Relaxed surfaces of La3Ta2P2N4 (I4/mmm)

Miller indices refer to the conventional cell with roughly a = 4.2 Å, c = 22.1 Å. A slab's termination, or an adsorbate's site, needn't be the most stable one. Unless it was free, the lattice is the bulk crystal's, which may come from another functional.

A (001) slab (3 La, 4 N, 2 P and 2 Ta atoms), relaxed in RPBE:
11
Lattice="4.172 0 0 0 4.172 0 0 0 24.4485" pbc="T T F"
P 0 0 7.779
La 2.086 2.086 8.569
Ta 0 0 10.24
N 2.086 0 10.479
N 0 2.086 10.479
La 2.086 2.086 12.224
N 2.086 0 13.969
N 0 2.086 13.969
Ta 0 0 14.209
La 2.086 2.086 15.88
P 0 0 16.669

A (001) slab with H added as an adsorbate (1 H, 6 La, 8 N, 4 P and 4 Ta atoms), relaxed in RPBE with the first 12 atoms held:
23
Lattice="4.172 4.172 0 -4.172 4.172 0 0 0 24.4485" pbc="T T F"
P 0 0 6.529
P 0 4.172 6.529
La -2.086 2.086 7.319
La 2.086 2.086 7.319
Ta 0 0 8.99
Ta 0 4.172 8.99
N 0 2.086 9.229
N -2.086 4.172 9.229
N 2.086 4.172 9.229
N 0 6.258 9.229
La -2.086 2.086 10.974
La 2.086 2.086 10.974
N -0.011 2.088 12.723
N -0.011 6.256 12.723
N -2.109 4.172 12.807
N 2.064 4.172 12.824
Ta -0.01 4.172 12.91
Ta -4.17 4.172 12.963
La 2.074 2.091 14.585
La 2.074 6.253 14.585
P 0.059 4.172 15.499
P 4.135 4.172 15.454
H -1.27 4.172 16.109

A (001) slab with H added as an adsorbate (1 H, 6 La, 8 N, 4 P and 4 Ta atoms), relaxed in RPBE with the first 12 atoms held:
23
Lattice="4.172 4.172 0 -4.172 4.172 0 0 0 24.4485" pbc="T T F"
P 0 0 6.529
P 0 4.172 6.529
La -2.086 2.086 7.319
La 2.086 2.086 7.319
Ta 0 0 8.99
Ta 0 4.172 8.99
N 0 2.086 9.229
N -2.086 4.172 9.229
N 2.086 4.172 9.229
N 0 6.258 9.229
La -2.086 2.086 10.974
La 2.086 2.086 10.974
N 0.01 2.106 12.757
N -2.066 4.182 12.757
N 2.105 4.183 12.77
N 0.011 6.277 12.77
Ta 0.009 0.009 12.911
Ta -0.005 4.167 12.972
La 2.092 2.092 14.565
La 2.082 6.254 14.589
P -0.017 4.155 15.446
P 4.12 4.12 15.508
H 0.718 0.718 16.463

A (001) slab with H added as an adsorbate (1 H, 6 La, 8 N, 4 P and 4 Ta atoms), relaxed in RPBE with the first 12 atoms held:
23
Lattice="4.172 4.172 0 -4.172 4.172 0 0 0 24.4485" pbc="T T F"
P 0 0 6.529
P 0 4.172 6.529
La -2.086 2.086 7.319
La 2.086 2.086 7.319
Ta 0 0 8.99
Ta 0 4.172 8.99
N 0 2.086 9.229
N -2.086 4.172 9.229
N 2.086 4.172 9.229
N 0 6.258 9.229
La -2.086 2.086 10.974
La 2.086 2.086 10.974
Ta 0 0 12.833
N 0 2.088 12.76
N -2.084 4.172 12.76
N 2.084 4.172 12.76
N 0 6.256 12.76
Ta 0 4.172 13.011
La -2.086 2.086 14.597
La 2.086 2.086 14.597
P 0 0 15.53
P 0 4.172 15.459
H 0 0 16.976

A (001) slab with Cl added as an adsorbate (1 Cl, 6 La, 8 N, 4 P and 4 Ta atoms), relaxed in RPBE with the first 12 atoms held:
23
Lattice="4.172 4.172 0 -4.172 4.172 0 0 0 24.4485" pbc="T T F"
P 0 0 6.529
P 0 4.172 6.529
La -2.086 2.086 7.319
La 2.086 2.086 7.319
Ta 0 0 8.99
Ta 0 4.172 8.99
N 0 2.086 9.229
N -2.086 4.172 9.229
N 2.086 4.172 9.229
N 0 6.258 9.229
La -2.086 2.086 10.974
La 2.086 2.086 10.974
N -0.053 2.083 12.562
N -2.091 4.12 12.562
N 2.081 4.218 12.559
N 0.044 6.255 12.559
Ta -4.17 4.172 12.908
Ta 0.003 4.174 12.908
La -2.084 2.087 14.539
P -4.172 4.171 15.353
P 0.002 4.173 15.353
La 2.086 2.085 16.085
Cl -2.096 6.246 18.644

A (001) slab with Cl added as an adsorbate (1 Cl, 6 La, 8 N, 4 P and 4 Ta atoms), relaxed in RPBE with the first 12 atoms held:
23
Lattice="4.172 4.172 0 -4.172 4.172 0 0 0 24.4485" pbc="T T F"
P 0 0 6.529
P 0 4.172 6.529
La -2.086 2.086 7.319
La 2.086 2.086 7.319
Ta 0 0 8.99
Ta 0 4.172 8.99
N 0 2.086 9.229
N -2.086 4.172 9.229
N 2.086 4.172 9.229
N 0 6.258 9.229
La -2.086 2.086 10.974
La 2.086 2.086 10.974
N 0 6.258 12.422
N -2.086 4.172 12.602
N 2.086 4.172 12.602
N 0 2.086 12.803
Ta 0 4.246 12.896
Ta 0 8.27 12.896
La -1.858 2.086 14.831
La 1.858 2.086 14.831
P 0 4.514 15.264
P 0 8.001 15.264
Cl 0 2.086 17.13

A (001) slab (6 La, 8 N, 4 P and 4 Ta atoms), relaxed in RPBE with the first 12 atoms held:
22
Lattice="4.172 4.172 0 -4.172 4.172 0 0 0 24.4485" pbc="T T F"
P 0 0 6.529
P 0 4.172 6.529
La -2.086 2.086 7.319
La 2.086 2.086 7.319
Ta 0 0 8.99
Ta 0 4.172 8.99
N 0 2.086 9.229
N -2.086 4.172 9.229
N 2.086 4.172 9.229
N 0 6.258 9.229
La -2.086 2.086 10.974
La 2.086 2.086 10.974
N 0.01 2.096 12.726
N -2.077 4.183 12.726
N 2.096 4.18 12.727
N 0.007 6.269 12.726
Ta -4.162 4.181 12.96
Ta 0.01 4.181 12.961
La -2.074 2.097 14.642
La 2.098 2.098 14.633
P -4.159 4.184 15.422
P 0.011 4.183 15.422
